Relaxed point defects in Zn2AlGa3O8 (R-3m)

Each is one defect in a periodic cell, named by the atoms that it adds and removes. Nearby atoms may have rearranged, and its site needn't be the most stable one. Unless it was free, the lattice is the bulk crystal's, which may come from another functional.

Al in place of one O atom (Al7Ga18O47Zn12, charge -3), loosely relaxed in r2SCAN:
84
Lattice="-2.9309 -1.6922 9.4948 -5.8618 -6.7687 -4.7474 2.9309 -8.4608 4.7474" pbc="T T T"
Ga -5.52 -8.313 -2.712
Ga -2.97 -3.449 -2.362
Ga -4.82 -6.174 -1.587
O -4.462 -9.553 -1.093
O -2.715 -6.55 -0.989
Zn -2.987 -8.422 -0.573
Al -5.821 -10.15 0.038
Al -2.821 -5.013 0.084
Zn -2.938 -11.733 0.512
O -3.021 -13.598 0.648
Zn -5.757 -6.727 0.635
O -4.539 -10.93 1.238
O -1.341 -10.902 1.208
O -5.797 -8.701 1.265
O -4.16 -5.81 1.316
O -1.572 -5.768 1.323
O -2.91 -3.524 1.316
O -2.916 -8.439 1.406
O 0.002 -3.378 1.378
Ga -4.083 -14.161 2.036
Ga -5.864 -11.854 2.398
Ga -4.374 -9.32 2.415
Ga -1.467 -9.302 2.384
Ga -4.429 -4.27 2.416
Ga 1.445 -4.229 2.389
Ga -2.888 -6.747 2.46
Ga -1.472 -4.131 2.48
O -0.026 -10.159 3.337
O 1.563 -7.687 3.331
O -5.841 -10.16 3.365
O -7.463 -7.688 3.37
O -2.946 -5.06 3.478
O -4.634 -12.635 3.634
O -2.913 -9.965 3.586
O -4.219 -7.708 3.602
O -1.596 -7.711 3.595
O -0.037 -4.876 3.591
O -1.186 -12.635 3.759
O -1.492 -2.636 3.784
Zn -2.93 -11.883 4.152
Zn -5.925 -6.827 4.225
Zn 0.06 -6.771 4.161
Al -5.853 -13.516 4.749
Al -2.912 -8.457 4.784
Zn -5.766 -10.18 5.289
Zn 0.023 -10.161 5.303
O -7.428 -9.317 5.42
Zn -2.945 -5.103 5.427
O 1.619 -9.187 5.514
O -5.898 -12 5.949
O -4.591 -4.129 5.897
O -4.593 -14.224 5.97
O -1.615 -9.259 5.959
O -4.22 -9.214 5.952
O -2.876 -6.98 5.982
O -1.284 -4.19 5.961
O -2.951 -11.855 6.119
O 0.007 -6.774 6.117
O -5.723 -6.707 6.111
Ga -4.439 -12.68 7.115
Ga -2.991 -10.16 7.117
Ga -1.404 -7.681 7.147
Ga -1.44 -2.56 7.077
Ga -4.424 -7.596 7.155
O -5.885 -13.528 8.084
O -2.909 -8.494 8.143
O -2.939 -3.248 8.101
O -2.998 -13.395 8.309
O -1.778 -11.169 8.279
O -4.302 -11.104 8.299
O -1.311 -6.069 8.301
Al 1.73 -9.172 8.359
O -4.493 -5.965 8.355
O -0.091 -8.445 8.463
Zn -2.882 -5.026 8.902
Zn -0.341 -10.331 9.038
Al -3.025 -11.896 9.497
Zn -2.96 -8.431 10.097
O -2.975 -10.339 10.632
O -1.345 -7.48 10.672
O -0.006 -10.161 10.85
Ga -1.503 -11.024 11.825
Ga -0.015 -8.433 11.802
Al 0.03 -10.124 14.04

Al in place of one O atom (Al7Ga18O47Zn12, charge +2, atomic moments summing to 0.7 μB), loosely relaxed in r2SCAN:
84
Lattice="-2.9309 -1.6922 9.4948 -5.8618 -6.7687 -4.7474 2.9309 -8.4608 4.7474" pbc="T T T"
Ga -4.39 -11.013 -2.357
Ga -4.316 -5.905 -2.443
O -2.957 -6.58 -1.217
O -4.572 -9.394 -1.036
Zn -2.853 -8.443 -0.586
Al -5.862 -8.11 -0.52
Al -2.895 -5.046 0.011
Zn -2.897 -11.859 0.623
O -5.86 -8.744 1.149
O -1.308 -10.897 1.193
O -1.624 -5.823 1.195
O -4.195 -5.733 1.216
O -2.883 -3.517 1.221
O -2.928 -13.753 1.281
O -4.535 -10.996 1.256
O -2.94 -8.444 1.35
O 0.004 -3.445 1.312
Ga 0 -1.701 1.894
Ga -5.854 -11.868 2.447
Ga -4.382 -9.301 2.363
Ga -1.462 -9.282 2.356
Ga -2.941 -6.751 2.375
Ga -1.468 -4.245 2.381
O -5.85 -10.141 3.375
O -0.009 -10.146 3.375
O -2.909 -5.048 3.408
O -2.929 -9.936 3.537
O -7.482 -7.667 3.505
O -4.239 -7.695 3.531
O -1.633 -7.694 3.542
O 1.636 -7.665 3.515
O 0.001 -4.935 3.526
O -4.517 -12.825 3.591
O -1.33 -12.806 3.558
O -1.283 -2.631 3.712
Zn -2.915 -11.752 4.114
Zn -0.008 -6.828 4.142
Zn -5.849 -6.741 4.094
Al -2.935 -8.434 4.737
Al -0.001 -3.687 4.845
Zn -2.927 -14.362 5.02
Zn -5.799 -10.144 5.317
Zn -0.065 -10.146 5.309
Zn -2.965 -5.087 5.357
O -7.431 -9.133 5.809
O 1.573 -9.134 5.804
O -4.228 -9.198 5.938
O -1.636 -9.199 5.939
O -2.931 -6.945 5.943
O -4.555 -4.119 5.941
O -4.592 -14.199 5.969
O -5.904 -11.982 5.978
O -1.321 -4.223 6.006
O -2.93 -11.852 6.079
O -0.013 -6.757 6.103
O -5.841 -6.736 6.071
Ga -5.851 -15.21 7.088
Ga -2.934 -10.134 7.107
Ga -4.385 -7.601 7.104
Ga -1.479 -7.613 7.115
Ga 1.402 -7.622 7.072
Ga -1.472 -2.549 7.116
Ga -4.414 -12.65 7.159
Ga -1.442 -12.644 7.154
O -2.934 -8.446 8.139
O -5.879 -13.52 8.167
O -2.928 -13.321 8.297
O -4.222 -11.07 8.291
O -1.639 -11.066 8.289
O 0.028 -8.286 8.293
O -4.573 -6.007 8.284
O -1.291 -6.029 8.321
O -2.928 -3.188 8.302
Zn -2.934 -5.095 8.796
Zn -0.069 -10.151 8.914
Al -5.854 -16.828 9.404
Al -2.928 -11.832 9.498
Al -0.031 -6.756 9.523
Zn -2.933 -8.452 10.097
O -2.929 -10.324 10.685
O -1.307 -7.517 10.692
O 0.012 -10.154 10.85
Ga -2.93 -13.517 11.848
Ga -1.471 -10.986 11.859

Al in place of one O atom (Al7Ga18O47Zn12, charge +4, atomic moments summing to 0.5 μB), loosely relaxed in r2SCAN:
84
Lattice="-2.9309 -1.6922 9.4948 -5.8618 -6.7687 -4.7474 2.9309 -8.4608 4.7474" pbc="T T T"
Ga -4.484 -5.929 -2.312
O -5.902 -6.825 -1.301
O -2.953 -6.404 -1.255
O -4.372 -9.586 -0.912
Zn -2.966 -8.112 -0.743
Al -2.955 -4.997 0.008
Al -2.9 -10.322 0.07
Zn -5.885 -6.786 0.651
O -1.447 -10.91 1.084
O -5.853 -8.704 1.234
O -2.939 -8.741 1.184
O -4.245 -5.844 1.207
O -1.656 -5.829 1.192
O -2.957 -3.554 1.212
O -2.998 -13.829 1.252
O -0.009 -3.363 1.424
Ga -0.128 -1.659 2.333
Ga -0.001 -11.834 2.422
Ga -4.411 -9.351 2.423
Ga -1.443 -9.263 2.435
Ga -2.915 -6.692 2.399
Ga 1.404 -4.27 2.386
Ga -1.5 -4.227 2.384
O -5.862 -10.187 3.415
O -0.033 -10.158 3.382
O -2.966 -5.029 3.419
O -1.346 -12.741 3.542
O -2.922 -9.959 3.549
O -4.174 -7.736 3.463
O -1.641 -7.672 3.509
O -4.602 -12.795 3.596
O 1.616 -7.714 3.558
O -7.499 -7.645 3.622
O -0.027 -4.866 3.604
O -1.326 -2.594 3.554
Zn -5.687 -6.803 4.038
Zn -2.974 -11.834 4.134
Zn 0.005 -6.76 4.182
Al -2.925 -8.454 4.749
Al -0.156 -3.34 4.731
Al 2.854 -8.53 4.783
Zn -0.071 -10.155 5.349
Zn -5.893 -10.179 5.398
Zn -2.946 -5.059 5.377
O -4.285 -9.186 5.943
O -1.657 -9.188 5.939
O -2.964 -6.937 5.925
O -4.603 -14.325 6.006
O -5.914 -12.063 6.005
O -7.52 -9.264 6.015
O 1.537 -9.225 5.951
O -5.98 -6.695 6.025
O -1.26 -4.165 5.978
O -4.609 -4.147 5.951
O -2.978 -11.812 6.121
O -0.036 -6.744 6.137
Ga -4.397 -12.703 7.054
Ga -1.489 -12.663 7.118
Ga -2.956 -10.114 7.093
Ga -1.511 -7.624 7.145
Ga -4.403 -7.545 7.078
Ga 1.394 -7.626 7.164
Ga -0.104 -5.139 7.236
Ga -1.478 -2.557 7.167
O -3.005 -8.471 8.144
O -5.846 -13.443 8.338
O -2.981 -13.35 8.306
O -1.707 -11.063 8.291
O -0.057 -8.283 8.333
O -4.568 -5.977 8.289
O -2.934 -3.203 8.321
O -4.443 -11.16 8.41
O -1.372 -6.049 8.364
Zn -0.065 -10.144 8.898
Zn -2.963 -5.071 8.94
Al -2.898 -11.82 9.5
Al -0.052 -6.8 9.534
Zn -4.828 -14.376 9.763
Zn -2.956 -8.469 10.102
O -2.964 -10.354 10.698
O -1.333 -7.55 10.775
O 0.009 -10.205 10.862
Ga -0.044 -8.531 11.85
Ga -1.479 -11.01 11.879

Al in place of one O atom (Al7Ga18O47Zn12, charge -2, atomic moments summing to 0.7 μB), loosely relaxed in r2SCAN:
84
Lattice="-2.9309 -1.6922 9.4948 -5.8618 -6.7687 -4.7474 2.9309 -8.4608 4.7474" pbc="T T T"
Ga -5.403 -8.362 -2.697
Ga -2.992 -3.47 -2.373
Ga -4.887 -6.239 -1.485
O -4.459 -9.544 -1.132
O -2.832 -6.572 -1.043
Zn -2.955 -8.454 -0.561
Al -5.824 -10.13 0.02
Al -2.857 -5.038 0.074
Zn -2.937 -11.713 0.502
O -2.941 -13.586 0.716
Zn -5.802 -6.736 0.681
O -4.547 -10.911 1.217
O -1.338 -10.9 1.21
O -5.818 -8.68 1.249
O -4.173 -5.815 1.326
O -1.585 -5.781 1.292
O -2.925 -3.532 1.278
O -2.913 -8.439 1.403
O 0.016 -3.373 1.368
Ga -4.086 -14.037 2.061
Ga -4.377 -9.303 2.402
Ga -1.464 -9.306 2.39
Ga -4.426 -4.265 2.417
Ga 1.447 -4.259 2.374
Ga -1.475 -4.128 2.438
Ga -2.889 -6.742 2.458
O -5.845 -10.149 3.349
O -0.036 -10.19 3.361
O -7.472 -7.691 3.386
O 1.573 -7.708 3.406
O -2.925 -5.032 3.468
O -4.634 -12.617 3.611
O -2.917 -9.958 3.582
O -4.218 -7.702 3.595
O -1.596 -7.707 3.589
O -0.05 -4.857 3.572
O -1.267 -12.749 3.694
O -1.447 -2.544 3.709
Zn 0.039 -6.754 4.144
Zn -2.933 -11.849 4.167
Zn -5.926 -6.828 4.218
Al -8.747 -8.434 4.606
Al -5.847 -13.519 4.742
Al -2.909 -8.449 4.78
Zn -5.73 -10.198 5.27
Zn 0.04 -10.144 5.317
Zn -2.957 -5.103 5.42
O -7.367 -9.285 5.453
O 1.656 -9.216 5.673
O -5.889 -12.016 5.942
O -1.299 -4.157 5.936
O -4.588 -4.129 5.912
O -4.594 -14.245 5.967
O -4.207 -9.216 5.951
O -1.605 -9.246 5.965
O -2.875 -6.974 5.978
O -2.949 -11.853 6.121
O -5.716 -6.708 6.095
O 0.018 -6.75 6.107
Ga -4.431 -12.688 7.119
Ga -2.978 -10.159 7.121
Ga -1.413 -7.67 7.136
Ga -4.45 -7.612 7.14
Ga -0.026 -5.06 7.131
Ga -1.454 -2.554 7.09
O -5.889 -13.539 8.081
O -2.926 -8.488 8.143
O -2.944 -3.247 8.155
O -2.991 -13.391 8.308
O -1.761 -11.159 8.285
O -4.288 -11.109 8.302
Al 1.74 -9.132 8.251
O -1.312 -6.074 8.294
O -0.034 -8.444 8.433
O -4.536 -5.994 8.356
Zn -2.915 -5.059 8.886
Zn -0.316 -10.331 9.046
Al -3.008 -11.895 9.505
Zn -2.965 -8.453 10.096
O -2.966 -10.343 10.658
O -1.34 -7.506 10.664
O -0.022 -10.169 10.865
Ga -0.024 -8.45 11.82
Ga -1.504 -11.039 11.856

Al in place of one Zn atom (Al7Ga18O48Zn11, charge +1), relaxed in r2SCAN:
84
Lattice="-2.9309 -1.6922 9.4948 -5.8618 -6.7687 -4.7474 2.9309 -8.4608 4.7474" pbc="T T T"
Ga -4.383 -5.92 -2.373
O -4.552 -9.405 -1.211
O -5.862 -6.774 -1.223
O -2.937 -6.59 -1.2
Zn -2.917 -8.469 -0.615
Al -2.936 -5.083 -0.023
Al -0.002 -0.004 0.011
Zn -2.93 -11.844 0.601
Al -5.859 -6.768 0.581
O -5.861 -8.496 1.142
O -4.363 -5.906 1.146
O -2.932 -13.731 1.231
O -4.566 -10.865 1.18
O -1.305 -10.909 1.196
O -1.664 -5.85 1.182
O -2.96 -3.604 1.188
O -2.933 -8.461 1.345
O 0.003 -3.405 1.343
Ga -4.382 -9.296 2.373
Ga -1.459 -9.31 2.375
Ga -2.927 -6.787 2.375
Ga -1.47 -4.246 2.357
Ga 0.003 -1.713 2.367
O 0.003 -10.159 3.401
O -5.862 -10.12 3.368
O -2.953 -5.093 3.363
O -4.552 -12.776 3.541
O -1.312 -12.791 3.548
O -2.929 -9.964 3.547
O -4.238 -7.704 3.543
O -1.624 -7.709 3.548
O 0.002 -4.898 3.532
O -1.307 -2.633 3.536
O -7.486 -7.706 3.559
O 1.63 -7.71 3.563
Zn -2.927 -11.83 4.135
Zn -0.002 -6.773 4.139
Zn -5.858 -6.767 4.156
Al -2.926 -8.46 4.747
Al 0 -3.383 4.719
Zn -5.856 -10.157 5.344
Zn -2.929 -5.07 5.336
Zn -0.001 -10.165 5.358
O -4.426 -14.365 5.892
O -5.827 -12.058 5.932
O -4.235 -9.215 5.941
O -1.621 -9.214 5.947
O -2.927 -6.945 5.935
O -4.551 -4.134 5.943
O -1.297 -4.09 5.926
O -7.492 -9.217 5.975
O 1.633 -9.216 5.983
O -2.929 -11.849 6.095
O -5.86 -6.768 6.102
O 0 -6.753 6.096
Ga -4.378 -12.685 7.124
Ga -1.479 -12.685 7.124
Ga -2.928 -10.149 7.121
Ga -4.391 -7.612 7.114
Ga -1.467 -7.607 7.113
Ga 1.454 -7.605 7.12
Ga -5.857 -5.076 7.119
Ga -0.004 -5.062 7.108
Ga -1.478 -2.528 7.127
O -5.834 -13.554 8.119
O -2.928 -8.453 8.139
O -2.929 -13.357 8.294
O -4.23 -11.093 8.296
O -1.625 -11.089 8.297
O 0.01 -8.273 8.294
O -4.558 -6.018 8.295
O -1.298 -6.003 8.288
O -2.93 -3.197 8.308
Zn -0.01 -10.154 8.885
Zn -2.933 -5.08 8.877
Al -2.927 -11.842 9.498
Al 0.009 -6.768 9.472
Zn -2.93 -8.463 10.095
O -2.928 -10.335 10.697
O -1.262 -7.54 10.678
O 0.006 -10.149 10.848
Ga -1.468 -11.001 11.875
Ga 0.003 -8.476 11.875
Ga -1.454 -5.938 11.852
